Relaxed structures from a DFT study of Ti at the coincidence interface of Cu(111) with O-terminated α-Al2O3(0001)

They can include metastable forms and reference structures, such as a clean host or a free molecule. Learned potentials proposed many of the starting structures, and made any amorphous part.

A periodic cell (Al32Cu89O60Ti, net moment 0.8 μB), relaxed in r2SCAN with the first 33 atoms held:
182
Lattice="8.8491 2.1896 0 -6.3208 6.5688 0 -5.0566 1.4597 24.2337" pbc="T T T"
Al -5.668 4.018 20.464
Al -1.266 5.081 20.464
Al -8.868 7.306 20.464
Al -4.425 8.388 20.479
Al -0.605 2.545 20.688
Al 3.775 3.622 20.688
Al -3.803 5.859 20.688
Al 0.632 6.928 20.709
O 2.323 3.228 21.606
O -3.418 7.313 21.606
O -5.859 8.053 21.606
O -2.062 2.115 21.668
O -4.718 2.909 21.668
O -0.275 4.017 21.669
O -2.702 4.812 21.668
O -5.242 5.409 21.669
O -1.436 9.169 21.669
O 1.787 5.976 21.751
O -7.97 6.215 21.751
O -0.77 6.404 21.751
Cu -3.16 3.279 22.769
Cu 0.541 5.309 23.058
Cu -6.769 5.469 23.058
Cu -0.724 7.817 23.058
Cu -5.756 3.238 23.263
Cu -1.898 5.547 23.263
Cu -8.148 7.62 23.263
Cu -0.692 3.242 23.363
Cu 1.855 3.245 23.362
Cu -4.363 5.435 23.363
Cu -5.639 7.639 23.362
Cu -10.747 7.728 23.363
Cu -3.169 7.71 23.362
Cu -3.156 3.294 0.862
Cu 0.633 1.149 1.041
Cu 3.128 1.078 1.047
Cu 1.941 3.277 1.049
Cu -0.649 3.297 1.051
Cu 4.443 3.308 1.051
Cu 6.927 3.309 1.058
Cu -4.414 5.464 1.054
Cu -1.892 5.45 1.061
Cu 0.653 5.476 1.131
Cu 3.195 5.503 1.056
Cu -0.642 7.661 1.131
Cu 1.899 7.691 1.131
Cu -0.626 0.412 3.129
Cu -1.898 2.595 3.088
Cu 0.647 2.593 3.097
Cu 3.184 2.566 3.101
Cu 5.704 2.58 3.134
Cu -3.161 4.748 3.092
Cu -0.627 4.767 3.13
Cu 1.934 4.762 3.127
Cu 4.458 4.768 3.088
Cu -1.905 6.941 3.13
Cu -4.432 6.953 3.1
Cu 3.175 6.953 3.136
Cu 0.643 6.957 3.163
Cu 1.913 1.858 5.145
Cu -0.611 1.874 5.163
Cu 4.45 1.861 5.173
Cu -4.407 4.037 5.178
Cu 3.195 4.04 5.166
Cu -1.887 4.059 5.172
Cu 0.649 4.057 5.161
Cu 5.722 4.054 5.172
Cu -5.674 6.232 5.176
Cu -3.162 6.233 5.164
Cu -0.626 6.246 5.181
Cu 1.917 6.229 5.185
Cu 0.662 8.432 5.19
Cu -1.843 1.133 7.241
Cu 0.67 1.123 7.209
Cu -3.132 3.331 7.236
Cu -0.617 3.337 7.219
Cu 1.897 3.326 7.194
Cu 4.478 3.348 7.233
Cu -4.401 5.5 7.244
Cu 0.63 5.533 7.215
Cu 3.174 5.498 7.242
Cu -1.886 5.554 7.232
Cu -3.125 7.734 7.2
Cu -0.587 7.733 7.238
Cu 1.931 7.679 7.244
Cu 3.157 2.742 9.229
Cu 1.786 4.773 9.243
Cu -4.269 6.994 9.249
Cu 0.609 2.514 9.269
Cu -1.882 2.562 9.28
Cu -5.645 4.754 9.333
Cu -3.059 4.803 9.289
Cu -0.638 4.81 9.256
Cu 4.437 4.853 9.335
Cu -6.841 6.885 9.28
Cu 0.658 6.998 9.332
Cu -1.823 7.133 9.29
Cu 5.743 2.672 9.352
Cu -0.882 1.444 11.301
Cu -1.608 3.881 11.279
Cu -4.243 4.533 11.322
Cu 2.796 4.925 11.323
Cu -6.824 5.351 11.409
Cu 0.358 5.525 11.361
Cu -2.41 6.196 11.376
Cu -0.511 7.893 11.392
Cu -2.954 8.567 11.413
Cu 1.022 3.187 11.499
Cu -5.018 6.961 11.463
Ti -3.542 1.928 11.735
O 0.396 1.577 12.841
O -2.07 2.122 12.764
O 4.882 2.681 12.774
O -0.309 3.943 12.829
O -2.762 4.789 12.784
O 4.168 5.047 12.799
O -5.199 5.425 12.836
O 1.716 5.917 12.787
O -0.766 6.5 12.789
O -3.46 7.237 12.821
O 0.941 8.331 12.824
O 2.472 3.22 12.853
Al -5.711 4.037 13.832
Al -1.278 5.098 13.791
Al -4.427 8.377 13.824
Al -8.793 7.23 13.886
Al -3.8 5.826 14.031
Al 0.625 6.898 14.016
Al -0.591 2.575 14.078
Al 3.744 3.621 14.143
O -3.523 1.729 15.009
O -1.658 3.719 15.025
O -4.316 4.349 15.026
O 2.772 4.838 15.045
O -6.703 5.02 15.047
O 0.107 5.447 15.031
O -2.265 6.106 15.026
O -4.806 7.011 15.043
O -7.465 7.661 15.048
O -0.383 8.093 15.049
O 0.919 2.835 15.057
O -3.039 8.719 15.059
Al -3.165 3.275 15.925
Al 1.254 4.379 15.942
Al -6.316 6.555 15.931
Al -1.895 7.632 15.942
Al -5.694 4.007 16.398
Al -1.268 5.097 16.376
Al -8.848 7.281 16.421
Al -4.425 8.38 16.401
O -2.187 2.265 17.241
O -4.524 2.928 17.235
O 2.241 3.365 17.242
O -0.106 4.035 17.244
O -2.777 4.623 17.237
O -5.348 5.544 17.248
O -3.256 7.307 17.245
O -5.941 7.907 17.242
O -1.508 9.002 17.25
O 1.648 5.724 17.258
O -7.685 6.214 17.258
O -0.919 6.636 17.253
Al -0.631 2.547 18.129
Al 3.788 3.639 18.133
Al -3.793 5.828 18.129
Al 0.629 6.922 18.144
Al -3.161 3.277 18.587
Al 1.267 4.369 18.601
Al -6.32 6.565 18.601
Al -1.903 7.651 18.602
O 0.748 2.863 19.425
O -4.756 6.869 19.426
O -2.946 8.857 19.427
O -3.678 1.78 19.452
O -1.607 3.578 19.452
O -4.199 4.472 19.451
O 2.823 4.696 19.451
O -6.838 5.071 19.483
O 0.232 5.564 19.483
O -2.396 6.142 19.452
O -7.382 7.75 19.451
O -0.349 7.953 19.481

A periodic cell (Al32Cu89O60Ti, net moment 1 μB), relaxed in r2SCAN with the first 33 atoms held:
182
Lattice="8.8491 2.1896 0 -6.3208 6.5688 0 -5.0566 1.4597 24.2337" pbc="T T T"
Al -5.668 4.018 20.464
Al -1.266 5.081 20.464
Al -8.868 7.306 20.464
Al -4.425 8.388 20.479
Al -0.605 2.545 20.688
Al 3.775 3.622 20.688
Al -3.803 5.859 20.688
Al 0.632 6.928 20.709
O 2.323 3.228 21.606
O -3.418 7.313 21.606
O -5.859 8.053 21.606
O -2.062 2.115 21.668
O -4.718 2.909 21.668
O -0.275 4.017 21.669
O -2.702 4.812 21.668
O -5.242 5.409 21.669
O -1.436 9.169 21.669
O 1.787 5.976 21.751
O -7.97 6.215 21.751
O -0.77 6.404 21.751
Cu -3.16 3.279 22.769
Cu 0.541 5.309 23.058
Cu -6.769 5.469 23.058
Cu -0.724 7.817 23.058
Cu -5.756 3.238 23.263
Cu -1.898 5.547 23.263
Cu -8.148 7.62 23.263
Cu -0.692 3.242 23.363
Cu 1.855 3.245 23.362
Cu -4.363 5.435 23.363
Cu -5.639 7.639 23.362
Cu -10.747 7.728 23.363
Cu -3.169 7.71 23.362
Cu -3.15 3.292 0.863
Cu 0.637 1.144 1.048
Cu 3.134 1.075 1.053
Cu -0.643 3.296 1.058
Cu 1.945 3.276 1.053
Cu 4.447 3.305 1.056
Cu 6.932 3.306 1.064
Cu -1.886 5.447 1.067
Cu -4.411 5.462 1.058
Cu 0.656 5.473 1.137
Cu 3.197 5.497 1.059
Cu -0.638 7.658 1.137
Cu 1.901 7.688 1.138
Cu -0.617 0.407 3.142
Cu -1.884 2.592 3.098
Cu 0.657 2.589 3.107
Cu 3.194 2.561 3.107
Cu 5.714 2.576 3.144
Cu -3.154 4.746 3.098
Cu -0.618 4.765 3.149
Cu 1.938 4.755 3.14
Cu 4.473 4.766 3.088
Cu -4.422 6.949 3.111
Cu -1.893 6.934 3.144
Cu 3.18 6.941 3.139
Cu 0.651 6.953 3.18
Cu -0.595 1.871 5.181
Cu 1.93 1.856 5.157
Cu 4.469 1.856 5.184
Cu -4.394 4.027 5.187
Cu 0.659 4.049 5.186
Cu 3.217 4.038 5.162
Cu -1.88 4.058 5.183
Cu 5.745 4.052 5.183
Cu -5.661 6.215 5.175
Cu -3.147 6.227 5.182
Cu -0.614 6.24 5.216
Cu 1.927 6.216 5.209
Cu 0.677 8.427 5.213
Cu 0.689 1.11 7.215
Cu 1.924 3.329 7.211
Cu 4.513 3.345 7.23
Cu -3.105 7.729 7.212
Cu -1.813 1.133 7.275
Cu -3.118 3.33 7.262
Cu -0.608 3.34 7.259
Cu -4.386 5.484 7.25
Cu -1.879 5.545 7.272
Cu 0.64 5.517 7.264
Cu 3.196 5.489 7.263
Cu -0.57 7.726 7.273
Cu 1.949 7.66 7.264
Cu 3.235 2.731 9.218
Cu -4.218 6.95 9.245
Cu -1.907 2.538 9.325
Cu -3.064 4.772 9.344
Cu -0.674 4.801 9.345
Cu 1.827 4.818 9.289
Cu 4.43 4.838 9.334
Cu -6.809 6.826 9.307
Cu -1.809 7.122 9.326
Ti 0.648 2.504 9.405
Cu 5.792 2.639 9.364
Cu -5.586 4.758 9.365
Cu 0.656 6.969 9.372
Cu -1.05 1.217 11.391
Cu -1.676 3.697 11.425
Cu 5.348 4.023 11.417
Cu -4.211 4.274 11.42
Cu 2.878 4.585 11.383
Cu 0.383 5.482 11.4
Cu -2.413 6.126 11.395
Cu -5.048 6.911 11.443
Cu 2.047 7.42 11.422
Cu -0.535 7.919 11.434
Cu -2.939 8.562 11.433
Cu 0.901 3.144 11.626
O 0.414 1.57 12.821
O -2.033 2.15 12.833
O 4.847 2.632 12.792
O -2.75 4.805 12.821
O 4.147 5.044 12.82
O -5.195 5.402 12.796
O 1.686 5.925 12.791
O -0.765 6.489 12.784
O -3.486 7.217 12.802
O 0.953 8.341 12.787
O 2.429 3.215 12.853
O -0.3 3.967 12.89
Al -5.703 3.995 13.811
Al -1.279 5.115 13.837
Al -8.85 7.281 13.814
Al -4.423 8.367 13.846
Al -3.809 5.816 14.042
Al 0.627 6.92 14.035
Al -0.649 2.55 14.081
Al 3.799 3.631 14.059
O -3.525 1.731 15.039
O -4.321 4.352 15.033
O 2.772 4.82 15.037
O -6.693 5.017 15.031
O 0.105 5.464 15.048
O -2.274 6.118 15.037
O -4.813 7.003 15.039
O -7.477 7.636 15.042
O -0.387 8.102 15.03
O -3.046 8.732 15.046
O 0.896 2.824 15.052
O -1.656 3.734 15.059
Al -3.171 3.273 15.928
Al 1.256 4.371 15.928
Al -6.326 6.551 15.928
Al -1.896 7.651 15.929
Al -5.697 4.001 16.383
Al -1.271 5.099 16.396
Al -8.85 7.287 16.387
Al -4.428 8.383 16.4
O -2.189 2.263 17.249
O -4.529 2.934 17.245
O 2.238 3.364 17.244
O -5.354 5.541 17.248
O -3.26 7.311 17.245
O -5.942 7.905 17.244
O -1.505 9.002 17.25
O -0.104 4.036 17.254
O -2.781 4.626 17.251
O 1.648 5.724 17.258
O -7.692 6.215 17.256
O -0.922 6.641 17.259
Al -0.634 2.545 18.127
Al 3.79 3.638 18.126
Al -3.8 5.831 18.127
Al 0.629 6.924 18.138
Al -3.163 3.277 18.585
Al 1.267 4.369 18.595
Al -6.324 6.564 18.594
Al -1.902 7.653 18.596
O 0.748 2.864 19.431
O -4.76 6.869 19.431
O -2.945 8.856 19.431
O -3.679 1.782 19.46
O -1.609 3.577 19.461
O -4.199 4.472 19.46
O 2.82 4.694 19.458
O -6.838 5.072 19.488
O 0.232 5.564 19.488
O -2.397 6.146 19.459
O -7.38 7.749 19.458
O -0.35 7.954 19.488

A periodic cell (Al32Cu89O60Ti, net moment 0.8 μB), relaxed in r2SCAN with the first 33 atoms held:
182
Lattice="8.8491 2.1896 0 -6.3208 6.5688 0 -5.0566 1.4597 24.2337" pbc="T T T"
Al -5.668 4.018 20.464
Al -1.266 5.081 20.464
Al -8.868 7.306 20.464
Al -4.425 8.388 20.479
Al -0.605 2.545 20.688
Al 3.775 3.622 20.688
Al -3.803 5.859 20.688
Al 0.632 6.928 20.709
O 2.323 3.228 21.606
O -3.418 7.313 21.606
O -5.859 8.053 21.606
O -2.062 2.115 21.668
O -4.718 2.909 21.668
O -0.275 4.017 21.669
O -2.702 4.812 21.668
O -5.242 5.409 21.669
O -1.436 9.169 21.669
O 1.787 5.976 21.751
O -7.97 6.215 21.751
O -0.77 6.404 21.751
Cu -3.16 3.279 22.769
Cu 0.541 5.309 23.058
Cu -6.769 5.469 23.058
Cu -0.724 7.817 23.058
Cu -5.756 3.238 23.263
Cu -1.898 5.547 23.263
Cu -8.148 7.62 23.263
Cu -0.692 3.242 23.363
Cu 1.855 3.245 23.362
Cu -4.363 5.435 23.363
Cu -5.639 7.639 23.362
Cu -10.747 7.728 23.363
Cu -3.169 7.71 23.362
Cu -3.103 3.247 0.855
Cu 0.691 1.105 1.037
Cu 1.993 3.225 1.027
Cu 4.494 3.264 1.042
Cu -4.362 5.42 1.04
Cu -1.837 5.4 1.047
Cu 3.247 5.459 1.044
Cu 3.192 1.029 1.055
Cu -0.595 3.249 1.055
Cu 6.982 3.265 1.06
Cu 0.706 5.428 1.123
Cu -0.589 7.617 1.122
Cu 1.95 7.647 1.121
Cu -0.517 0.324 3.113
Cu -1.79 2.502 3.09
Cu 0.762 2.498 3.09
Cu 3.287 2.476 3.093
Cu 5.807 2.493 3.116
Cu -3.051 4.655 3.066
Cu -0.518 4.667 3.124
Cu 2.037 4.669 3.11
Cu 4.56 4.679 3.066
Cu -1.786 6.845 3.116
Cu -4.318 6.864 3.09
Cu 0.749 6.865 3.145
Cu 3.276 6.866 3.11
Cu -0.457 1.74 5.146
Cu 4.609 1.729 5.147
Cu -4.256 3.906 5.128
Cu -5.511 6.115 5.138
Cu -2.974 6.104 5.132
Cu 0.811 8.303 5.15
Cu 2.078 1.722 5.157
Cu -1.733 3.919 5.163
Cu 0.817 3.901 5.153
Cu 3.342 3.907 5.152
Cu 5.862 3.921 5.154
Cu -0.455 6.085 5.163
Cu 2.072 6.101 5.161
Cu -4.159 5.362 7.128
Cu -1.665 0.965 7.193
Cu 2.141 3.143 7.238
Cu -2.961 3.168 7.205
Cu -0.412 3.162 7.202
Cu 4.645 3.166 7.221
Cu -1.651 5.34 7.241
Cu 0.88 5.291 7.2
Cu 3.381 5.331 7.204
Cu -5.481 7.541 7.206
Cu -0.392 7.498 7.165
Cu -2.89 7.555 7.195
Cu 2.134 7.565 7.174
Cu -5.323 4.654 9.097
Cu 0.991 6.695 9.145
Cu -4.128 6.817 9.134
Cu -0.379 8.868 9.144
Cu -1.684 2.408 9.191
Cu 0.875 2.44 9.239
Cu -2.874 4.595 9.292
Cu -0.316 4.553 9.348
Cu 4.729 4.601 9.323
Cu -1.57 6.771 9.317
Cu 3.447 2.37 9.363
Cu 2.234 4.571 9.391
Cu -6.717 6.793 9.428
Cu 2.575 6.41 11.118
Cu -2.596 1.153 11.157
Cu -0.557 2.473 11.247
Cu -1.638 5.319 11.231
Cu -4.18 5.592 11.173
Cu 0.28 7.486 11.198
Cu -4.446 8.075 11.167
Cu 3.758 3.76 11.342
Cu -3.246 3.391 11.709
Cu -2.019 7.746 11.696
Cu -6.416 6.61 11.86
Ti 1.166 4.393 11.989
O -0.764 6.48 12.747
O 0.38 1.639 12.848
O -2.045 2.161 12.813
O 4.763 2.695 12.833
O 2.293 3.307 12.832
O -2.772 4.877 12.84
O 4.063 5.048 12.844
O -5.23 5.407 12.834
O 1.65 5.896 12.834
O -3.551 7.291 12.798
O -0.321 3.981 12.862
O 0.894 8.311 12.88
Al -5.681 4.02 13.85
Al -8.908 7.314 13.807
Al -1.33 5.154 13.852
Al -4.47 8.392 13.859
Al -3.834 5.867 14.023
Al -0.697 2.536 14.103
Al 3.797 3.676 14.105
Al 0.574 6.967 14.087
O -1.676 3.758 15.05
O -6.72 5.026 15.044
O 0.083 5.477 15.034
O -2.3 6.154 15.043
O -4.843 7.03 15.05
O -3.088 8.771 15.044
O -3.539 1.763 15.065
O 0.858 2.858 15.054
O -4.333 4.387 15.055
O 2.743 4.841 15.055
O -7.512 7.642 15.054
O -0.437 8.133 15.052
Al -3.186 3.302 15.947
Al -6.351 6.564 15.942
Al -1.936 7.682 15.946
Al 1.231 4.39 15.955
Al -5.713 4.019 16.406
Al -1.292 5.123 16.409
Al -8.871 7.305 16.399
Al -4.457 8.4 16.411
O 2.219 3.379 17.249
O -3.281 7.329 17.245
O -5.964 7.92 17.245
O -2.202 2.282 17.253
O -4.545 2.95 17.253
O -0.124 4.053 17.254
O -2.795 4.643 17.253
O -5.37 5.559 17.255
O 1.627 5.738 17.261
O -7.71 6.228 17.26
O -0.938 6.66 17.26
O -1.528 9.019 17.255
Al -0.648 2.558 18.135
Al 3.774 3.652 18.135
Al -3.812 5.845 18.134
Al 0.613 6.938 18.147
Al -3.172 3.284 18.597
Al 1.256 4.377 18.609
Al -6.334 6.572 18.604
Al -1.912 7.663 18.605
O 0.74 2.867 19.426
O -4.766 6.875 19.428
O -2.955 8.864 19.428
O -3.685 1.785 19.457
O -1.614 3.583 19.458
O -4.206 4.48 19.456
O 2.814 4.7 19.454
O -6.845 5.075 19.484
O 0.223 5.571 19.484
O -2.403 6.15 19.452
O -7.389 7.756 19.454
O -0.356 7.958 19.484

A periodic cell (Al32Cu90O60), relaxed in r2SCAN with the first 33 atoms held:
182
Lattice="8.8491 2.1896 0 -6.3208 6.5688 0 -5.0566 1.4597 24.2337" pbc="T T T"
Al -5.668 4.018 20.464
Al -1.266 5.081 20.464
Al -8.868 7.306 20.464
Al -4.425 8.388 20.479
Al -0.605 2.545 20.688
Al 3.775 3.622 20.688
Al -3.803 5.859 20.688
Al 0.632 6.928 20.709
O 2.323 3.228 21.606
O -3.418 7.313 21.606
O -5.859 8.053 21.606
O -2.062 2.115 21.668
O -4.718 2.909 21.668
O -0.275 4.017 21.669
O -2.702 4.812 21.668
O -5.242 5.409 21.669
O -1.436 9.169 21.669
O 1.787 5.976 21.751
O -7.97 6.215 21.751
O -0.77 6.404 21.751
Cu -3.16 3.279 22.769
Cu 0.541 5.309 23.058
Cu -6.769 5.469 23.058
Cu -0.724 7.817 23.058
Cu -5.756 3.238 23.263
Cu -1.898 5.547 23.263
Cu -8.148 7.62 23.263
Cu -0.692 3.242 23.363
Cu 1.855 3.245 23.362
Cu -4.363 5.435 23.363
Cu -5.639 7.639 23.362
Cu -10.747 7.728 23.363
Cu -3.169 7.71 23.362
Cu -3.107 3.249 0.863
Cu 0.686 1.105 1.043
Cu 1.988 3.228 1.034
Cu -4.366 5.422 1.048
Cu 3.188 1.032 1.062
Cu -0.599 3.25 1.06
Cu 4.491 3.266 1.052
Cu 6.979 3.265 1.067
Cu -1.842 5.403 1.056
Cu 0.702 5.43 1.129
Cu 3.243 5.46 1.052
Cu -0.592 7.619 1.129
Cu 1.946 7.647 1.128
Cu -0.525 0.323 3.127
Cu -1.798 2.504 3.102
Cu 0.753 2.498 3.099
Cu 3.279 2.481 3.108
Cu 5.799 2.496 3.133
Cu -3.061 4.66 3.086
Cu -0.527 4.67 3.135
Cu 2.029 4.671 3.124
Cu 4.552 4.684 3.086
Cu -4.325 6.867 3.104
Cu -1.795 6.851 3.132
Cu 3.269 6.868 3.124
Cu 0.741 6.866 3.158
Cu -0.469 1.74 5.161
Cu 2.069 1.727 5.175
Cu 4.597 1.734 5.173
Cu -4.268 3.914 5.163
Cu -1.746 3.921 5.182
Cu 0.804 3.902 5.165
Cu 3.333 3.916 5.178
Cu 5.852 3.926 5.178
Cu -5.518 6.116 5.159
Cu -2.986 6.108 5.16
Cu -0.467 6.089 5.182
Cu 2.064 6.104 5.181
Cu 0.801 8.303 5.173
Cu -1.68 0.966 7.219
Cu -2.973 3.174 7.244
Cu -0.43 3.16 7.218
Cu 0.87 5.295 7.211
Cu -4.167 5.372 7.181
Cu -5.489 7.542 7.223
Cu -0.406 7.498 7.195
Cu -2.904 7.555 7.232
Cu 2.135 7.566 7.203
Cu 2.13 3.149 7.256
Cu 4.638 3.172 7.256
Cu -1.664 5.342 7.268
Cu 3.373 5.344 7.253
Cu -1.696 2.398 9.236
Cu 0.849 2.433 9.242
Cu -5.317 4.672 9.178
Cu 0.992 6.702 9.161
Cu -4.163 6.851 9.201
Cu -0.391 8.852 9.184
Cu -2.871 4.602 9.347
Cu -0.306 4.554 9.329
Cu 3.444 2.377 9.371
Cu 2.223 4.572 9.39
Cu 4.723 4.596 9.385
Cu -6.742 6.797 9.429
Cu -1.595 6.756 9.368
Cu -2.605 1.131 11.206
Cu 2.556 6.328 11.177
Cu -4.425 8.265 11.224
Cu -0.55 2.62 11.298
Cu -1.477 5.234 11.274
Cu -4.079 5.678 11.256
Cu 0.286 7.399 11.251
Cu 3.61 3.787 11.375
Cu -3.248 3.396 11.724
Cu 1.114 4.408 11.726
Cu -2.023 7.727 11.734
Cu -6.392 6.602 11.858
O 0.381 1.62 12.827
O -2.059 2.164 12.808
O 4.81 2.709 12.783
O 2.36 3.26 12.822
O -0.375 3.985 12.825
O -2.789 4.891 12.829
O 4.078 5.069 12.815
O -5.222 5.42 12.84
O 1.63 5.952 12.827
O -0.81 6.535 12.785
O -3.555 7.263 12.79
O 0.898 8.35 12.854
Al -5.731 4.008 13.826
Al -1.308 5.136 13.842
Al -8.901 7.323 13.829
Al -4.461 8.425 13.837
Al -0.675 2.576 14.069
Al 3.758 3.665 14.065
Al -3.84 5.86 14.062
Al 0.595 6.944 14.053
O -3.558 1.759 15.05
O -1.682 3.756 15.05
O -4.344 4.377 15.044
O -6.72 5.037 15.048
O 0.078 5.48 15.044
O -2.298 6.145 15.044
O -4.844 7.041 15.045
O -7.506 7.665 15.044
O -0.421 8.13 15.043
O -3.076 8.759 15.042
O 0.864 2.858 15.052
O 2.746 4.843 15.055
Al -3.193 3.296 15.935
Al 1.233 4.393 15.939
Al -6.352 6.575 15.934
Al -1.925 7.677 15.938
Al -5.715 4.021 16.393
Al -1.291 5.12 16.401
Al -8.871 7.305 16.395
Al -4.451 8.402 16.398
O 2.22 3.378 17.248
O -3.279 7.329 17.246
O -5.96 7.922 17.246
O -2.204 2.281 17.252
O -4.546 2.952 17.254
O -0.123 4.053 17.256
O -2.796 4.641 17.253
O -5.369 5.56 17.253
O 1.63 5.738 17.263
O -7.71 6.233 17.261
O -0.938 6.658 17.262
O -1.524 9.018 17.255
Al -0.647 2.558 18.129
Al 3.774 3.652 18.129
Al -3.812 5.845 18.129
Al 0.615 6.938 18.142
Al -3.173 3.284 18.59
Al 1.257 4.377 18.599
Al -6.332 6.573 18.598
Al -1.912 7.662 18.599
O 0.741 2.869 19.431
O -4.766 6.875 19.433
O -2.953 8.863 19.432
O -3.684 1.786 19.461
O -1.616 3.582 19.461
O -4.205 4.479 19.461
O 2.813 4.699 19.459
O -6.844 5.078 19.488
O 0.225 5.57 19.489
O -2.403 6.152 19.457
O -7.387 7.755 19.458
O -0.357 7.958 19.489

A slab (Al32Cu90O60), relaxed in r2SCAN with the first 33 atoms held:
182
Lattice="8.8491 2.1896 0 -6.3208 6.5688 0 0 0 36.83" pbc="T T F"
Al 1.896 1.819 15.084
Al 6.302 2.927 15.069
Al -1.266 5.081 15.069
Al 3.181 6.208 15.069
Al -0.605 2.545 15.293
Al 3.775 3.622 15.293
Al -3.803 5.859 15.293
Al 0.632 6.928 15.314
O 2.903 0.744 16.211
O 0.462 1.484 16.211
O 2.323 3.228 16.211
O 4.885 2.6 16.274
O -0.275 4.017 16.274
O 6.787 4.305 16.273
O -2.702 4.812 16.273
O 4.131 5.099 16.273
O 3.607 7.599 16.274
O 7.2 1.836 16.356
O 1.787 5.976 16.356
O -0.77 6.404 16.356
Cu 5.689 5.469 17.374
Cu 0.541 5.309 17.663
Cu 2.08 7.659 17.663
Cu -0.724 7.817 17.663
Cu 7.022 3.241 17.867
Cu 3.093 5.428 17.867
Cu -1.898 5.547 17.867
Cu 0.682 1.07 17.967
Cu 3.152 1.141 17.967
Cu -0.692 3.242 17.968
Cu 1.855 3.245 17.967
Cu 4.423 3.349 17.968
Cu -4.363 5.435 17.968
O -4.058 4.686 6.512
O 6.699 3.697 6.592
O 2.754 2.519 6.974
O 4.012 3.121 7.181
O -1.022 3.645 7.21
O 4.112 5.877 7.15
Al 7.927 2.703 7.439
O 0.945 5.305 7.435
O -0.281 6.2 7.353
O 1.717 7.614 7.419
O 0.38 1.599 7.47
O -2.197 2.588 7.458
O -3.185 5.484 7.515
Al 2.545 6.113 7.976
Al -1.42 5.093 8.234
Al 1.832 1.889 8.354
Al -0.664 2.606 8.769
Al 3.973 3.585 8.89
Al 0.488 6.99 8.85
Al -3.83 5.725 9.14
O 2.711 4.769 9.309
O 7.742 3.155 9.411
O 1.466 0.456 9.566
O 5.81 1.567 9.621
O 3.228 2.118 9.595
O 0.899 2.88 9.603
O -1.699 3.789 9.64
O -2.225 6.16 9.618
O 5.37 4.011 9.712
O 0.059 5.454 9.722
O 2.141 7.119 9.686
O 4.511 6.469 9.786
Al 1.276 4.408 10.497
Al 2.478 8.725 10.526
Al 4.416 1.098 10.587
Al 5.701 5.459 10.623
Al 6.295 2.911 10.801
Al 1.879 1.84 10.989
Al -1.233 5.099 10.997
Al 3.173 6.212 10.972
O 0.361 1.351 11.781
O 7.455 1.852 11.79
O 4.81 2.444 11.83
O 2.271 3.389 11.775
O -0.084 4.02 11.849
O 6.686 4.432 11.82
O -5.352 5.572 11.837
O 1.667 5.719 11.832
O -3.286 7.304 11.807
O -2.753 4.641 11.871
O 4.306 5.134 11.886
O -0.933 6.643 11.882
Al -0.639 2.542 12.729
Al 3.8 3.637 12.735
Al 0.636 6.94 12.727
Al -3.796 5.835 12.751
Al 8.844 2.192 13.189
Al 1.265 4.372 13.193
Al 5.687 5.461 13.214
Al -1.887 7.66 13.214
O -1.058 1.182 14.04
O 3.37 2.289 14.012
O 0.754 2.856 14.008
O -4.761 6.876 14.015
O -1.604 3.577 14.055
O 5.173 3.966 14.059
O -4.2 4.479 14.058
O 2.817 4.69 14.051
O 0.232 5.569 14.074
O -2.401 6.154 14.055
O 2.011 7.262 14.06
O -0.338 7.961 14.079
Cu 0.633 6.927 19.709
Cu -1.93 2.522 19.892
Cu 5.696 2.529 19.899
Cu 8.219 2.515 19.905
Cu -3.122 4.721 19.892
Cu -0.619 4.753 19.9
Cu 1.867 4.753 19.905
Cu 4.419 4.779 19.892
Cu -1.867 6.945 19.905
Cu 3.141 6.931 19.899
Cu 0.618 2.538 19.977
Cu 3.159 2.565 19.977
Cu -4.408 6.921 19.977
Cu 6.942 1.793 21.944
Cu -0.612 6.192 21.947
Cu 1.884 6.21 21.946
Cu -0.65 1.796 21.984
Cu 1.895 1.813 22.02
Cu 4.426 1.807 21.99
Cu -1.887 3.99 21.954
Cu 0.634 4.007 21.99
Cu 3.154 4.025 21.985
Cu 5.672 3.999 21.954
Cu -5.695 6.192 21.988
Cu -3.139 6.185 21.984
Cu 4.429 6.206 21.954
Cu -0.631 3.272 24.032
Cu 4.418 3.262 24.032
Cu 6.934 3.264 24.028
Cu -4.435 5.463 24.031
Cu -1.89 5.45 24.027
Cu 0.641 5.465 24.042
Cu 3.157 5.473 24.027
Cu 5.683 5.459 24.014
Cu -0.638 7.634 24.042
Cu 1.879 7.657 24.041
Cu 0.616 1.084 24.052
Cu 3.156 1.068 24.052
Cu 1.9 3.275 24.053
Cu 3.161 2.511 26.104
Cu 5.688 2.516 26.099
Cu -1.889 2.555 26.072
Cu 0.638 2.553 26.104
Cu 8.199 2.557 26.115
Cu -3.192 4.727 26.07
Cu -0.626 4.741 26.098
Cu 1.914 4.719 26.114
Cu 4.427 4.7 26.07
Cu -4.458 6.916 26.103
Cu -1.919 6.894 26.115
Cu 0.624 6.913 26.127
Cu 3.132 6.915 26.096
Cu 5.787 3.991 28.105
Cu -1.957 4.085 28.104
Cu 4.362 6.087 28.1
Cu 1.882 1.798 28.183
Cu 4.453 1.782 28.168
Cu 6.997 1.807 28.189
Cu -0.599 1.896 28.168
Cu 3.216 3.9 28.167
Cu 0.619 4.033 28.168
Cu -5.741 6.148 28.167
Cu 1.863 6.119 28.188
Cu -3.284 6.17 28.164
Cu -0.684 6.226 28.189
Cu 3.27 2.26 30.221
Cu 0.761 2.771 30.222
Cu 7.584 3.168 30.247
Cu 2.718 4.904 30.25
Cu 0.269 5.384 30.233
Cu -2.179 6.049 30.249
Cu -4.74 6.916 30.22
Cu 2.082 7.372 30.231
Cu -0.535 7.939 30.231
Cu -1.686 3.451 30.33
Cu 5.076 4.03 30.324
Cu -4.13 4.457 30.333
